Relaxed structures: Pnma CaZrO3(100) on Cmc21 Bi2SiO5(110)

1 cell of CaZrO3(100) on 1 of Bi2SiO5(110), with [001] along [001]; the film is strained by +0.6% and −4.7% in the plane and +1.8% along its normal. The learned potential PET-MAD placed the film on the substrate, for up to three pairs of terminations. DFT then relaxed up to 6 Å on each side of the interface, with the rest of the substrate held and the rest of the film rigid, and the same atoms of each slab alone.

The interface (16 Bi, 14 Ca, 82 O, 8 Si and 14 Zr atoms), relaxed in r2SCAN+rVV10:
134
Lattice="5.3101 0 0 0 8.0458 0 0 0 53.76" pbc="T T F"
Bi 4.846 4.346 6.676
O 3.321 5.763 7.165
O 3.7 2.759 7.267
O 3.202 0.245 8.297
O 0.659 3.653 8.282
Si 3.053 6.719 8.443
Bi 5.043 1.538 8.469
O 1.515 6.429 9.007
O 4.144 6.163 9.567
Bi 2.441 3.776 9.79
Si 0.353 6.205 10.182
O 4.101 2.148 10.279
O 1.429 2.044 10.47
O 0.705 4.795 10.86
O 0.42 7.441 11.203
Bi 2.646 0.336 11.351
Bi 5.302 2.786 12.028
O 3.047 3.943 12.098
O 4.106 1.097 12.911
O 1.451 1.062 13.009
O 3.047 6.556 13.042
Si 2.939 4.976 13.326
Bi 0.021 7.507 13.662
O 1.522 4.688 14.125
O 4.177 4.599 14.37
Bi 2.676 1.78 14.832
Si 0.284 4.311 15.168
O 4.106 0.179 15.486
O 0.392 2.731 15.452
O 1.451 0.144 15.584
O 0.392 5.344 16.396
Bi 2.676 6.473 16.527
Bi 0.021 0.957 17.109
O 3.047 2.085 17.24
O 4.106 7.285 18.052
O 3.047 4.699 18.184
O 1.451 7.25 18.151
Si 2.939 3.119 18.468
Bi 0.021 5.65 18.804
O 1.522 2.83 19.267
O 4.177 2.742 19.511
Bi 2.676 7.968 19.974
Si 0.284 2.453 20.31
O 0.392 0.874 20.594
O 4.106 6.368 20.628
O 1.451 6.332 20.726
O 0.381 3.495 21.528
Bi 2.669 4.68 21.697
Bi 0.037 7.132 22.265
O 2.965 0.085 22.441
O 4.116 5.461 23.192
O 1.445 5.452 23.305
O 2.953 2.649 23.421
Si 2.88 1.066 23.688
Bi 0.053 3.905 23.956
O 1.473 0.725 24.57
O 4.154 0.656 24.752
Bi 2.699 6.153 25.442
Si 0.218 0.662 25.678
O 4.043 4.506 25.687
O 1.377 4.566 25.883
Bi 2.659 2.925 26.012
O 0.404 7.387 26.595
O 0.28 1.956 26.669
O 3.015 6.46 27.632
O 2.936 2.897 28.07
Ca 2.177 0.546 28.493
Zr 4.843 6.619 28.535
O 0.075 4.629 28.561
Zr 4.88 2.667 28.747
O 4.38 0.592 28.894
Ca 2.268 4.796 29.111
O 1.16 7.04 29.823
O 1.14 2.058 29.923
O 3.836 6.216 30.37
O 3.937 3.014 30.545
Ca 4.974 0.579 31.208
O 1.666 4.614 31.378
Zr 2.212 2.608 31.628
Zr 2.217 6.646 31.617
O 2.784 0.581 31.842
Ca 4.77 4.66 31.959
O 0.589 2.095 32.804
O 0.548 7.081 32.75
O 3.218 3.076 33.38
O 3.219 6.16 33.38
Ca 2.112 0.596 34.17
O 0.126 4.618 34.294
Zr 4.871 2.606 34.539
Zr 4.872 6.63 34.541
O 4.305 0.595 34.787
Ca 2.32 4.619 34.911
O 1.214 2.137 35.7
O 1.214 7.098 35.699
O 3.869 3.076 36.315
O 3.869 6.16 36.314
Ca 4.975 0.595 37.104
O 1.65 4.618 37.228
Zr 2.216 2.607 37.473
Zr 2.216 6.63 37.475
O 2.782 0.595 37.72
Ca 4.767 4.619 37.845
O 0.564 2.136 38.635
O 0.564 7.1 38.634
O 3.218 3.076 39.248
O 3.219 6.16 39.248
Ca 2.112 0.596 40.037
O 0.126 4.618 40.161
Zr 4.871 2.606 40.407
Zr 4.872 6.63 40.409
O 4.305 0.595 40.655
Ca 2.32 4.619 40.778
O 1.214 2.137 41.568
O 1.214 7.098 41.567
O 3.854 3.101 42.157
O 3.854 6.135 42.156
Ca 4.99 0.597 42.943
O 1.63 4.618 43.149
Zr 2.25 2.607 43.349
Zr 2.251 6.631 43.35
O 2.788 0.596 43.619
Ca 4.729 4.619 43.727
O 0.523 2.177 44.464
O 0.52 7.058 44.459
O 3.289 3.072 45.045
O 3.29 6.163 45.043
Ca 2.24 0.601 46.027
Zr 5.018 6.718 46.248
Zr 5.018 2.522 46.251
O 5.06 4.62 46.41
Ca 2.197 4.622 46.471
O 4.384 0.597 46.641
O 1.458 2.491 47.088
O 1.458 6.753 47.085

The strained slab of Pnma CaZrO3(100) alone (14 Ca, 42 O and 14 Zr atoms), relaxed in r2SCAN+rVV10:
70
Lattice="5.3101 0 0 0 8.0458 0 0 0 33.6" pbc="T T F"
O 2.987 2.723 7.182
O 2.987 6.499 7.18
O 0.062 4.611 7.62
Ca 2.235 0.588 7.78
O 4.682 0.588 7.865
Zr 4.729 2.689 8.022
Zr 4.729 6.532 8.022
Ca 2.204 4.612 8.256
O 1.149 2.133 9.227
O 1.149 7.086 9.226
O 3.911 3.039 9.808
O 3.91 6.18 9.807
Ca 5.026 0.587 10.536
O 1.647 4.61 10.666
Zr 2.187 2.599 10.923
Zr 2.187 6.621 10.924
O 2.812 0.587 11.113
Ca 4.756 4.61 11.339
O 0.581 2.103 12.111
O 0.58 7.117 12.11
O 3.224 3.068 12.707
O 3.224 6.152 12.706
Ca 2.117 0.587 13.496
O 0.132 4.61 13.62
Zr 4.876 2.598 13.866
Zr 4.877 6.622 13.867
O 4.31 0.587 14.114
Ca 2.325 4.61 14.237
O 1.219 2.129 15.027
O 1.22 7.09 15.025
O 3.874 3.067 15.641
O 3.874 6.152 15.64
Ca 4.981 0.587 16.43
O 1.655 4.61 16.554
Zr 2.221 2.599 16.799
Zr 2.222 6.621 16.801
O 2.787 0.587 17.047
Ca 4.772 4.61 17.171
O 0.569 2.127 17.962
O 0.569 7.092 17.96
O 3.224 3.068 18.574
O 3.224 6.152 18.574
Ca 2.117 0.587 19.364
O 0.132 4.61 19.488
Zr 4.876 2.598 19.733
Zr 4.877 6.622 19.735
O 4.31 0.587 19.982
Ca 2.325 4.61 20.105
O 1.219 2.129 20.895
O 1.22 7.09 20.893
O 3.859 3.093 21.483
O 3.859 6.127 21.482
Ca 4.995 0.588 22.269
O 1.635 4.609 22.475
Zr 2.255 2.598 22.675
Zr 2.256 6.622 22.677
O 2.793 0.587 22.946
Ca 4.734 4.61 23.053
O 0.528 2.169 23.79
O 0.526 7.05 23.786
O 3.294 3.064 24.372
O 3.295 6.155 24.369
Ca 2.245 0.593 25.353
Zr 5.024 2.514 25.578
Zr 5.024 6.709 25.575
O 5.065 4.612 25.736
Ca 2.203 4.613 25.797
O 4.389 0.589 25.967
O 1.464 2.482 26.415
O 1.463 6.745 26.411
